Relaxed structures from a DFT study of CCHCHC adsorbed on Mo(321)

They can include metastable forms and reference structures, such as a clean host or a free molecule. Learned potentials proposed many of the starting structures, and made any amorphous part.

A slab (C4H2Mo66), relaxed in rev-vdW-DF2 with the first 30 atoms held:
72
Lattice="9.9571 0 0 -1.9914 11.1768 0 0 0 25" pbc="T T F"
Mo 0 0 6
Mo 7.966 1.863 6
Mo 5.974 3.726 6
Mo 3.983 5.588 6
Mo 1.991 7.451 6
Mo 0 9.314 6
Mo 2.987 0.532 6.841
Mo 0.996 2.395 6.841
Mo 8.961 4.258 6.841
Mo 6.97 6.121 6.841
Mo 4.978 7.983 6.841
Mo 2.987 9.846 6.841
Mo 5.974 1.065 7.683
Mo 3.983 2.927 7.683
Mo 1.991 4.79 7.683
Mo 0 6.653 7.683
Mo 7.966 8.516 7.683
Mo 5.974 10.379 7.683
Mo 8.961 1.597 8.525
Mo 6.97 3.46 8.525
Mo 4.978 5.322 8.525
Mo 2.987 7.185 8.525
Mo 0.996 9.048 8.525
Mo -0.996 10.911 8.525
Mo 3.983 0.266 9.366
Mo 1.991 2.129 9.366
Mo 0 3.992 9.366
Mo 7.966 5.854 9.366
Mo 5.974 7.717 9.366
Mo 3.983 9.58 9.366
Mo 6.99 0.787 10.219
Mo 5.001 2.646 10.211
Mo 3.008 4.512 10.208
Mo 0.998 6.394 10.181
Mo -0.991 8.245 10.195
Mo 6.985 10.109 10.222
Mo 0.031 1.303 11.072
Mo 8.01 3.164 11.071
Mo 6.027 5.036 11.065
Mo 4.04 6.896 11.062
Mo 2.022 8.759 11.073
Mo 0.029 10.618 11.074
Mo 3.005 1.838 11.918
Mo 1.014 3.714 11.916
Mo -0.955 5.599 11.894
Mo 7.021 7.453 11.907
Mo 5.014 9.284 11.906
Mo 3.019 11.147 11.917
Mo 2.051 6.089 12.654
Mo 7.971 0.519 12.782
Mo 6.011 2.364 12.782
Mo 4.096 4.187 12.771
Mo -0.005 7.992 12.819
Mo 7.977 9.848 12.792
Mo 0.933 1.07 13.501
Mo 8.969 2.93 13.494
Mo 7.014 4.798 13.477
Mo 4.914 6.624 13.544
Mo 2.912 8.553 13.536
Mo 0.937 10.471 13.513
Mo 3.929 1.561 14.232
Mo 2.004 3.588 14.238
Mo 5.895 8.998 14.23
Mo 3.946 10.867 14.242
Mo -0.031 5.473 14.334
Mo 7.842 7.143 14.262
C 1.273 7.273 14.345
C 3.289 5.401 14.357
C 2.519 5.545 15.58
C 1.528 6.608 15.604
H 2.891 5.159 16.54
H 1.138 6.972 16.562

A slab (C4H2Mo66), relaxed in rev-vdW-DF2 with the first 30 atoms held:
72
Lattice="9.9571 0 0 -1.9914 11.1768 0 0 0 25" pbc="T T F"
Mo 0 0 6
Mo 7.966 1.863 6
Mo 5.974 3.726 6
Mo 3.983 5.588 6
Mo 1.991 7.451 6
Mo 0 9.314 6
Mo 2.987 0.532 6.841
Mo 0.996 2.395 6.841
Mo 8.961 4.258 6.841
Mo 6.97 6.121 6.841
Mo 4.978 7.983 6.841
Mo 2.987 9.846 6.841
Mo 5.974 1.065 7.683
Mo 3.983 2.927 7.683
Mo 1.991 4.79 7.683
Mo 0 6.653 7.683
Mo 7.966 8.516 7.683
Mo 5.974 10.379 7.683
Mo 8.961 1.597 8.525
Mo 6.97 3.46 8.525
Mo 4.978 5.322 8.525
Mo 2.987 7.185 8.525
Mo 0.996 9.048 8.525
Mo -0.996 10.911 8.525
Mo 3.983 0.266 9.366
Mo 1.991 2.129 9.366
Mo 0 3.992 9.366
Mo 7.966 5.854 9.366
Mo 5.974 7.717 9.366
Mo 3.983 9.58 9.366
Mo 6.996 0.783 10.21
Mo 5.003 2.651 10.208
Mo 2.983 4.526 10.182
Mo 1.004 6.383 10.203
Mo -0.978 8.244 10.218
Mo 6.992 10.1 10.215
Mo 0.039 1.303 11.07
Mo 8.016 3.182 11.07
Mo 6.02 5.042 11.069
Mo 4.013 6.886 11.082
Mo 2.024 8.755 11.07
Mo 0.035 10.616 11.072
Mo 3.012 1.829 11.908
Mo 1.035 3.725 11.919
Mo -0.95 5.592 11.908
Mo 7.011 7.435 11.915
Mo 5.014 9.276 11.916
Mo 3.018 11.148 11.911
Mo 4.026 4.198 12.662
Mo 8.01 0.51 12.776
Mo 6.093 2.321 12.767
Mo 2.008 6.152 12.835
Mo 0.024 7.998 12.796
Mo 7.985 9.85 12.778
Mo 1.003 1.075 13.506
Mo 8.978 2.949 13.476
Mo 6.867 4.786 13.538
Mo 2.943 8.612 13.508
Mo 0.936 10.386 13.509
Mo 4.885 6.697 13.629
Mo 4.008 1.661 14.226
Mo 1.954 3.529 14.242
Mo -0.151 5.327 14.244
Mo 7.912 7.181 14.238
Mo 5.94 9.03 14.239
Mo 3.939 10.879 14.235
C 5.279 3.485 14.347
C 3.252 5.366 14.346
C 5.25 4.422 15.438
C 4.165 5.376 15.465
H 5.861 4.282 16.34
H 3.976 5.96 16.375
